Relaxed structures: amorphous Al39Si32Y29 oxide

A learned potential made each cell by melting and quenching, and set its density. DFT then relaxed only the atoms.

A cell of the glass (Al12O50Si10Y8), relaxed in r2SCAN:
80
Lattice="10.1419 0 0 0 10.1419 0 0 0 10.1419" pbc="T T T"
O 6.953 3.503 0.12
O 4.416 7.487 0.14
O 5.471 0.201 0.34
Al 8.746 4.63 0.567
O 0.207 5.557 0.781
Y 5.399 5.299 0.85
O 7.777 6.096 1.006
Al 4.553 9.012 1.041
Si 8.223 7.662 1.2
O 0.737 0.642 1.276
Al 1.136 6.928 1.325
O 9.845 8.091 1.393
O 9.304 3.305 1.619
O 3.114 9.654 1.634
Y 6.37 1.597 1.701
O 2.349 2.591 1.685
O 3.403 5.162 1.792
O 4.866 3.025 2.074
Al 2.258 0.858 2.186
Al 9.744 9.779 2.151
O 8.523 0.948 2.296
Si 3.393 3.636 2.377
O 5.289 8.243 2.422
O 7.798 8.376 2.642
Si 9.01 2.406 2.937
O 1.792 7.083 2.934
O 5.854 5.431 2.96
Si 6.402 8.745 3.509
O 7.6 2.974 3.597
Y 4.04 6.739 3.565
O 6.334 0.228 3.684
O 0.44 9.541 3.691
O 0.093 2.226 3.93
O 2.556 0.937 3.969
O 3.08 3.785 3.977
Al 6.633 4.449 4.162
Al 1.298 8.097 4.277
Al 0.628 0.807 4.836
O 5.998 7.887 4.793
O 2.984 8.591 4.772
O 5.459 3.313 5.015
Si 3.175 0.028 5.203
Si 3.976 3.996 5.324
O 4.298 5.588 5.379
O 7.394 5.292 5.455
Y 6.563 1.526 5.61
O 0.346 7.492 5.562
O 9.346 0.508 5.829
O 4.542 0.446 5.951
O 1.858 0.336 6.185
O 3.314 3.408 6.631
Y 5.783 6.679 6.705
O 8.387 2.594 6.829
Y 8.661 4.752 7.087
Si 10.069 7.58 7.111
Si 9.042 1.159 7.275
O 8.42 7.497 7.356
O 0.337 6.089 7.702
O 7.836 0.271 7.899
O 5.915 2.206 7.86
O 3.865 6.527 7.897
O 5.935 8.549 7.886
O 0.495 8.818 7.938
Al 1.656 0.053 8.002
O 6.665 4.893 8.089
Y 4.843 0.258 8.328
O 0.198 1.257 8.267
Al 3.21 3.19 8.344
Al 7.603 8.731 8.351
O 2.797 1.456 8.644
O 3.039 9.036 8.584
Si 6.12 3.521 8.783
Si 3.312 7.463 9.036
O 1.911 4.021 9.12
O 9.449 4.153 9.16
Al 0.876 5.407 9.232
O 4.596 3.82 9.312
O 1.944 6.894 9.828
Y 0.72 2.464 10.103
O 7.765 8.499 10.076

A cell of the glass (Al11O48Si9Y9), relaxed in r2SCAN:
77
Lattice="10.0422 0 0 0 10.0422 0 0 0 10.0422" pbc="T T T"
Al 0.863 6.469 0.024
O 4.036 4.22 0.079
O 3.234 0.38 0.273
Y 4.551 6.441 0.318
Al 7.628 7.621 0.292
O 0.598 9.96 0.32
Al 8.935 0.305 0.428
O 1.165 4.808 0.424
O 2.232 7.417 0.591
O 4.795 8.73 1.016
O 7.812 9.147 1.208
O 8.69 1.788 1.311
O 6.466 6.898 1.374
Y 6.456 2.261 1.686
Y 2.684 3.509 1.845
Al 3.851 0.024 1.922
Al 6.233 8.714 2.107
Si 2.348 7.467 2.218
O 5.603 0.451 2.542
O 3.569 6.403 2.475
O 3.101 1.488 2.603
O 4.937 3.573 2.606
O 0.93 6.829 2.685
Al 9.313 2.211 2.902
O 2.694 8.932 2.854
O 0.855 2.888 3.327
O 7.8 2.964 3.361
O 8.828 5.537 3.608
O 9.505 0.638 3.727
O 5.806 8.314 3.762
Si 9.895 6.67 3.926
O 9.079 8.063 3.943
Y 1.737 0.87 4.128
Si 4.906 3.581 4.244
Y 4.847 6.54 4.31
Al 7.858 4.35 4.398
O 3.471 4.301 4.586
O 6.108 4.723 4.646
Si 9.207 9.441 4.771
O 5.227 2.203 4.945
Y 5.665 0.136 5.037
O 0.769 6.364 5.251
O 0.632 9.406 5.497
O 7.817 9.653 5.565
Y 1.502 4.209 5.735
O 8.877 3.914 5.769
O 2.003 2.073 5.96
O 3.598 0.03 6.08
O 3.47 6.812 6.056
O 5.862 7.601 6.46
Y 1.583 7.933 6.764
Si 2.97 1.257 6.967
O 8.917 7.908 7.131
Si 4.619 6.843 7.239
Al 7.305 8.593 7.165
O 6.329 0.201 7.4
Si 8.535 3.799 7.357
O 7.357 2.703 7.61
O 4.032 2.14 7.831
O 2.369 4.21 7.787
O 8.099 5.228 7.935
O 4.914 5.382 7.893
O 9.931 3.363 8.012
O 2.041 0.396 8.09
Al 9.128 6.582 8.17
O 0.869 6.5 8.263
Si 7.157 1.289 8.357
Al 3.999 3.891 8.381
O 3.931 7.717 8.433
O 8.506 0.549 8.788
O 6.768 8.092 8.876
Al 1.194 3.774 9.049
Y 4.841 9.652 9.018
Si 1.79 0.756 9.705
O 6.187 1.423 9.669
O 1.67 2.349 9.97
O 9.165 6.908 9.968

A cell of the glass (Al11O50Si10Y9), relaxed in r2SCAN:
80
Lattice="10.1788 0 0 0 10.1788 0 0 0 10.1788" pbc="T T T"
O 3.818 6.643 0.065
O 1.044 4.94 0.199
O 6.102 5.507 0.326
Y 7.61 3.758 0.371
O 5.622 8.345 0.569
O 2.972 9.19 0.576
Al 6.302 9.94 0.843
O 1.368 1.248 0.863
Y 7.713 7.263 0.888
Si 4.071 8.014 0.946
O 4.201 2.557 1.141
O 7.932 9.513 1.235
Y 3.499 4.614 1.385
Si 2.007 10.111 1.55
Y 9.371 0.913 1.575
Al 0.379 5.145 1.867
O 9.514 3.72 2.108
O 9.829 6.706 2.054
O 0.597 9.366 2.054
O 5.479 0.428 2.248
O 6.564 3.377 2.305
Al 5.245 2.182 2.504
O 4.036 7.93 2.562
O 1.868 5.06 2.723
O 7.025 6.517 2.938
O 2.804 0.163 2.961
O 4.597 5.12 3.117
Al 0.117 7.997 3.119
Al 4.784 9.366 3.409
Al 6.367 4.844 3.464
O 8.635 1.685 3.593
Si 9.053 3.269 3.619
O 8.834 8.221 4.031
O 1.565 7.992 4.131
O 6.27 8.787 4.08
O 4.852 2.286 4.178
O 8.092 4.445 4.171
Si 7.34 7.622 4.154
Y 2.812 6.095 4.377
Al 2.199 9.61 4.476
O 0.175 3.086 4.597
O 3.914 9.486 5.001
O 5.605 4.598 5.364
Si 4.692 3.207 5.461
O 1.111 5.322 5.549
O 7.17 6.721 5.532
O 1.299 0.332 5.641
O 3.155 3.634 5.685
Al 1.403 3.607 5.784
Y 9.435 1.348 5.898
O 4.282 7.099 5.859
Y 9.185 5.474 6.147
Al 5.698 6.142 6.281
Si 4.222 8.659 6.422
O 8.096 3.288 6.559
O 5.36 2.429 6.76
O 9.477 7.473 6.834
O 0.678 2.55 7.001
O 5.594 9.03 7.126
O 7.522 0.935 7.22
Si 6.957 2.493 7.333
O 2.911 8.928 7.286
Al 1.8 0.092 7.398
O 5.605 6.098 7.992
O 0.167 9.8 7.969
O 10.165 4.845 8.08
Si 9.567 8.361 8.141
Al 6.792 9.762 8.133
O 2.533 1.359 8.41
O 8.045 8.661 8.735
O 6.575 3.031 8.805
Y 4.426 2.122 9.135
Y 0.795 2.708 9.148
O 4.009 4.335 9.272
O 0.156 7.397 9.283
Si 4.956 5.654 9.369
Si 0 5.772 9.37
O 5.975 0.468 9.468
O 9.086 2.194 10.033
O 8.729 5.568 10.101

A cell of the glass (Al12O48Si9Y8), relaxed in r2SCAN:
77
Lattice="10.0043 0 0 0 10.0043 0 0 0 10.0043" pbc="T T T"
O 8.53 3.326 0.038
O 9.629 9.279 0.039
O 2.14 8.309 0.236
Y 2.678 0.605 0.345
Al 8.073 8.477 0.321
Al 0.2 3.821 0.37
O 4.223 4.308 0.524
Y 5.293 6.397 0.598
Y 8.626 1.2 0.753
O 0.893 2.231 0.88
O 4.824 9.573 1.353
O 4.12 1.866 1.667
Si 2.196 7.732 1.77
O 0.728 7.061 2.011
O 7.77 8.704 2.025
Al 3.812 3.555 2.059
O 0.098 4.524 2.062
O 3.402 6.696 2.097
Si 5.054 0.763 2.446
O 6.553 1.378 2.6
O 2.329 9.084 2.678
O 9.128 1.888 2.757
Al 0.632 2.891 2.84
Si 9.84 5.987 2.803
O 8.254 6.282 2.774
O 5.813 7.048 2.827
O 2.382 3.182 3.011
O 4.949 4.436 3.116
Si 7.309 7.596 3.094
Al 7.708 2.039 3.762
Al 4.36 6.31 3.815
O 4.449 0.395 3.907
Al 3.21 9.216 4.216
O 7.284 3.722 4.299
O 0.142 6.061 4.397
O 0.366 3.215 4.569
Si 5.717 4.174 4.57
O 7.532 8.22 4.576
O 2.984 5.409 4.663
O 3.846 7.721 4.854
O 5.601 5.658 5.201
Y 2.506 3.407 5.289
O 7.803 1.402 5.383
O 4.924 3.029 5.385
O 1.898 9.184 5.492
Y 9.115 4.517 5.59
Y 1.799 6.841 5.703
Si 7.352 8.543 6.153
O 0.39 1.193 6.302
O 2.971 1.337 6.366
O 5.923 9.217 6.538
Si 1.73 0.343 6.628
Si 8.815 0.978 6.571
O 1.132 4.736 6.667
O 8.608 9.385 6.74
Y 5.133 1.315 6.857
O 7.373 7.126 6.946
Y 5.011 6.971 7.162
O 8.335 4.742 7.677
O 2.791 6.393 7.672
O 8.451 1.845 7.868
O 3.224 3.803 7.901
Si 2.054 4.957 8.015
O 0.011 7.188 8.079
O 1.625 9.746 8.137
Al 8.409 6.445 8.227
O 5.994 2.853 8.351
Al 7.7 3.316 8.478
O 5.52 5.462 8.588
O 4.292 0.682 8.888
Al 4.709 3.961 8.86
Al 0.792 8.428 9.018
O 5.02 7.952 9.164
O 1.181 4.785 9.354
Al 5.393 9.56 9.667
O 7.101 9.857 9.729
O 7.725 6.87 9.796

A cell of the glass (Al11O48Si9Y9), relaxed in r2SCAN:
77
Lattice="10.0422 0 0 0 10.0422 0 0 0 10.0422" pbc="T T T"
O 2.572 5.891 0.085
O 7.608 8.143 0.23
Si 6.984 4.437 0.283
Al 0.388 1.739 0.419
O 2.047 1.07 0.539
O 0.458 3.49 0.539
O 6.3 5.74 1.013
O 7.34 3.247 1.342
Si 2.375 6.419 1.632
Al 7.092 7.208 1.554
O 0.929 7.295 1.626
O 4.231 0.484 1.706
Si 2.744 1.051 2.021
O 9.927 1.483 2.134
O 3.673 7.218 2.103
O 8.477 6.606 2.509
O 6.133 8.238 2.585
O 2.742 2.548 2.68
Y 0.354 3.61 2.73
O 1.948 5.248 2.693
Al 5.555 9.932 2.68
Si 9.88 7.404 2.828
Si 6.966 2.748 2.877
O 6.83 1.098 2.98
O 1.827 0.14 3.08
O 9.479 8.974 3.093
Si 0.216 0.378 3.277
O 5.569 3.416 3.35
Al 4.563 7.577 3.611
O 8.172 3.466 3.762
Al 3.926 3.139 3.875
O 4.728 9.348 4.148
O 0.333 6.67 4.186
O 9.553 0.959 4.615
Al 1.828 5.584 4.581
Y 7.556 5.646 4.568
O 5.559 6.358 4.611
O 3.181 7.078 4.688
O 0.782 4.029 4.809
O 3.332 4.513 4.84
O 3.899 1.922 5.145
Y 7.85 9.637 5.155
O 8.34 7.511 5.488
Al 4.529 0.325 5.588
Al 4.305 5.761 5.779
O 6.212 0.72 5.989
O 1.002 8.68 5.998
Al 10.037 7.138 6.114
Y 9.527 2.935 6.186
O 1.559 6.251 6.291
Al 2.683 7.825 6.27
O 7.784 4.668 6.523
O 3.53 9.404 6.646
O 1.168 1.354 6.706
Y 2.709 3.032 6.738
O 4.633 4.461 6.996
Si 0.805 9.883 7.11
O 3.899 6.856 7.156
O 9.149 9.842 7.164
Y 5.917 2.722 7.382
O 8.022 2.079 7.683
O 0.864 3.773 7.668
O 9.503 6.596 7.743
Al 7.958 5.835 7.866
O 4.053 1.824 8.022
O 6.646 6.98 8.138
Si 8.338 0.642 8.344
O 1.498 9.346 8.442
O 6.948 9.837 8.502
Y 3.481 9.992 8.909
Y 4.599 5.979 8.951
Y 0.583 5.183 9.144
Si 6.562 8.348 9.076
O 5.87 4.005 9.252
O 8.273 4.968 9.444
O 4.982 8.345 9.446
O 9.276 0.833 9.595

A cell of the glass (Al12O50Si10Y8), relaxed in r2SCAN:
80
Lattice="10.1419 0 0 0 10.1419 0 0 0 10.1419" pbc="T T T"
O 6.298 2.729 0.156
Si 2.528 7.734 0.375
O 8.983 3.3 0.609
O 3.389 3.54 0.601
O 2.811 6.161 0.556
O 3.935 8.527 0.594
O 1.5 1.623 0.783
Si 2.153 4.704 0.812
O 6.907 7.479 0.948
O 9.545 9.644 0.998
Al 5.159 3.647 1.057
O 5.497 5.338 1.072
Y 9.064 7.425 1.195
Al 4.242 10.11 1.416
O 1.541 8.196 1.564
O 5.846 0.254 2.006
Si 6.427 6.308 1.995
O 1.488 4.687 2.3
O 7.846 5.612 2.4
Y 0.853 0.431 2.477
O 5.074 2.791 2.565
O 3.163 0.597 2.661
Y 9.422 4.102 2.76
Si 5.994 1.525 2.976
O 7.537 2.016 3.152
O 5.583 6.964 3.184
Al 1.54 7.545 3.183
O 10 7.081 3.254
O 9.941 2.131 3.748
O 2.838 6.512 3.752
O 9.001 9.926 3.814
Al 3.563 1.731 4.014
O 1.506 8.995 4.134
Si 8.609 1.291 4.204
Al 2.135 4.872 4.187
O 2.919 3.328 4.265
O 5.291 1.208 4.436
Al 4.399 7.152 4.406
O 0.407 4.722 4.685
Y 9.532 8.239 5.109
O 4.087 8.69 5.217
O 2.591 1.085 5.371
O 7.346 8.001 5.545
Al 2.509 9.489 5.575
O 7.892 1.338 5.657
O 7.818 4.824 5.737
O 5.166 6.178 5.714
O 2.674 5.234 6.018
Y 6.009 9.741 6.039
Al 9.596 4.97 6.139
Al 6.95 6.37 6.107
Y 2.175 3.039 6.544
O 1.073 8.855 6.58
O 9.498 6.642 6.732
Y 6.684 2.99 6.761
Si 4.112 5.382 6.785
O 4.687 3.883 6.874
O 5.461 1.33 7.313
O 0.181 3.975 7.381
O 2.964 9.888 7.666
O 7.037 6.508 7.874
O 4.083 6.192 8.147
Si 1.531 9.278 8.077
O 5.457 9.116 8.18
Al 8.698 6.942 8.269
Al 4.448 0.424 8.393
O 2.669 2.3 8.447
O 8.05 3.45 8.483
O 0.429 0.156 8.695
O 8.698 8.532 9.011
Al 9.715 4.24 9.113
O 1.758 8.061 9.136
Y 5.522 7.295 9.268
O 8.164 1.025 9.48
O 9.285 5.949 9.583
Si 9.234 9.965 9.586
O 1.172 4.233 9.832
Si 7.822 2.582 9.853
Si 2.692 2.111 10.012
O 3.968 0.98 10.086
